Relaxed structures: Fm-3m TiN(100) on C2/m SrBi2O4(100)

6 cells of TiN(100) on 2 of SrBi2O4(100), with [011] along [001]; the film is strained by +0.8% and −3.4% in the plane and +0.6% along its normal. The learned potential PET-MAD placed the film on the substrate, for up to three pairs of terminations. DFT then relaxed up to 6 Å on each side of the interface, with the rest of the substrate held and the rest of the film rigid, and the same atoms of each slab alone.

The interface (16 Bi, 36 N, 32 O, 8 Sr and 36 Ti atoms), relaxed in r2SCAN+rVV10:
128
Lattice="0 6.0357 0 -8.6748 0 0 0 0 43.2" pbc="T T F"
Bi -6.505 3.102 6.694
Bi -2.168 3.102 6.694
O -8.671 3.734 6.992
O -4.334 3.734 6.992
O -6.504 5.21 7.038
O -2.167 5.21 7.038
Bi -4.338 5.894 7.12
Bi -0.001 5.894 7.12
O -6.504 2.382 8.589
O -2.166 2.382 8.589
O -4.337 5.843 9.133
O 0.001 5.843 9.133
Sr -8.674 3.428 9.752
Sr -4.336 3.428 9.752
Sr -6.505 0.557 10.274
Sr -2.167 0.557 10.274
O -6.506 4.189 10.902
O -2.169 4.189 10.902
O -4.337 1.597 11.442
O 0 1.597 11.442
Bi -6.506 4.112 12.917
Bi -2.169 4.112 12.917
O -6.506 0.244 13.07
O -2.169 0.244 13.07
O -4.337 4.797 13.063
O 0 4.797 13.063
Bi -4.337 0.891 13.356
Bi 0 0.891 13.356
Bi -4.337 3.786 16.245
Bi 0 3.786 16.245
O -6.506 4.433 16.532
O -2.169 4.433 16.532
O -4.337 5.916 16.538
O 0 5.916 16.538
Bi -6.506 0.565 16.684
Bi -2.169 0.565 16.684
O -4.337 3.08 18.159
O 0 3.08 18.159
O -6.506 0.467 18.687
O -2.168 0.462 18.694
Sr -6.505 4.067 19.301
Sr -2.168 4.126 19.335
Sr -8.656 1.218 19.849
Sr -4.354 1.217 19.846
O -8.527 4.853 20.571
O -4.48 4.851 20.567
O -2.164 2.3 20.919
O -6.504 2.184 21.009
O -2.164 5.537 22.404
O -8.622 0.97 22.549
O -4.381 0.967 22.538
Bi -4.304 4.85 22.583
Bi -0.026 4.853 22.587
Bi -2.168 1.61 22.821
Bi -6.5 1.643 22.975
O -6.495 5.483 23.489
Ti -6.484 5.348 25.648
N -7.938 0.814 25.779
N -5.027 0.814 25.776
N -2.145 0.8 25.769
N -7.936 3.826 25.754
N -5.029 3.826 25.753
N -2.145 3.821 25.751
Ti -6.482 2.335 25.929
Ti -3.588 5.328 25.942
Ti -0.703 5.328 25.943
Ti -3.587 2.317 25.957
Ti -0.702 2.317 25.958
Ti -7.905 0.794 27.936
Ti -5.059 0.795 27.935
N -6.482 2.318 27.927
N -3.599 2.316 27.925
N -0.69 2.316 27.925
Ti -7.906 3.841 27.935
Ti -5.058 3.84 27.934
N -6.482 5.334 27.869
N -3.597 5.335 27.915
N -0.693 5.335 27.915
Ti -2.145 0.808 27.965
Ti -2.145 3.823 27.966
Ti -6.482 2.318 30.005
Ti -3.591 2.316 30.014
Ti -0.698 2.316 30.014
Ti -6.482 5.336 30.03
Ti -3.59 5.333 30.015
Ti -0.699 5.333 30.014
N -7.926 0.806 30.067
N -5.037 0.806 30.067
N -2.145 0.807 30.077
N -7.927 3.827 30.067
N -5.037 3.828 30.066
N -2.144 3.824 30.077
Ti -7.928 0.808 32.184
Ti -5.036 0.808 32.184
Ti -2.145 0.808 32.184
N -6.481 2.316 32.154
N -3.589 2.316 32.154
N -0.698 2.316 32.154
Ti -7.928 3.826 32.184
Ti -5.036 3.826 32.184
Ti -2.145 3.826 32.184
N -6.481 5.334 32.154
N -3.589 5.334 32.154
N -0.698 5.334 32.154
N -7.926 0.806 34.292
N -5.035 0.806 34.292
N -2.143 0.806 34.292
Ti -6.482 2.315 34.272
Ti -3.591 2.315 34.272
Ti -0.699 2.315 34.272
N -7.926 3.824 34.292
N -5.035 3.824 34.292
N -2.143 3.824 34.292
Ti -6.482 5.333 34.272
Ti -3.591 5.333 34.272
Ti -0.699 5.333 34.272
Ti -7.926 0.806 36.285
Ti -5.035 0.806 36.285
Ti -2.143 0.806 36.285
Ti -7.926 3.824 36.285
Ti -5.035 3.824 36.285
Ti -2.143 3.824 36.285
N -6.48 2.317 36.48
N -3.588 2.317 36.48
N -0.697 2.317 36.48
N -6.48 5.335 36.48
N -3.588 5.335 36.48
N -0.697 5.335 36.48

The strained slab of Fm-3m TiN(100) alone (36 N and 36 Ti atoms), relaxed in r2SCAN+rVV10:
72
Lattice="0 6.0357 0 -8.6748 0 0 0 0 24" pbc="T T F"
N -7.924 0.797 6.642
N -5.033 0.797 6.642
N -2.141 0.797 6.642
N -7.924 3.815 6.642
N -5.033 3.815 6.642
N -2.141 3.815 6.642
Ti -6.479 2.306 6.823
Ti -3.587 2.306 6.823
Ti -0.695 2.306 6.824
Ti -6.479 5.324 6.823
Ti -3.587 5.324 6.824
Ti -0.695 5.324 6.823
Ti -7.924 0.797 8.848
Ti -5.033 0.798 8.848
Ti -2.141 0.798 8.848
N -6.479 2.307 8.806
N -3.587 2.307 8.806
N -0.695 2.307 8.806
Ti -7.924 3.816 8.848
Ti -5.033 3.815 8.848
Ti -2.141 3.815 8.847
N -6.478 5.324 8.806
N -3.587 5.324 8.806
N -0.695 5.324 8.806
Ti -6.478 2.307 10.9
Ti -3.586 2.307 10.9
Ti -0.695 2.306 10.9
Ti -6.478 5.324 10.9
Ti -3.586 5.324 10.9
Ti -0.695 5.324 10.9
N -7.924 0.797 10.968
N -5.032 0.797 10.968
N -2.141 0.797 10.968
N -7.924 3.815 10.968
N -5.032 3.815 10.968
N -2.141 3.815 10.968
N -6.477 2.306 13.049
N -3.586 2.306 13.049
N -0.694 2.306 13.049
N -6.477 5.324 13.049
N -3.586 5.324 13.049
N -0.694 5.324 13.049
Ti -7.925 0.798 13.079
Ti -5.033 0.798 13.079
Ti -2.141 0.798 13.079
Ti -7.925 3.816 13.079
Ti -5.033 3.816 13.079
Ti -2.141 3.816 13.079
N -7.923 0.797 15.188
N -5.032 0.797 15.188
N -2.14 0.797 15.188
Ti -6.479 2.305 15.167
Ti -3.587 2.305 15.167
Ti -0.696 2.305 15.167
N -7.923 3.814 15.188
N -5.032 3.814 15.188
N -2.14 3.814 15.188
Ti -6.479 5.323 15.167
Ti -3.587 5.323 15.167
Ti -0.696 5.323 15.167
Ti -7.923 0.796 17.18
Ti -5.031 0.796 17.18
Ti -2.14 0.796 17.18
Ti -7.923 3.814 17.18
Ti -5.031 3.814 17.18
Ti -2.14 3.814 17.18
N -6.476 2.307 17.375
N -3.585 2.307 17.375
N -0.693 2.307 17.375
N -6.476 5.325 17.375
N -3.585 5.325 17.375
N -0.693 5.325 17.375
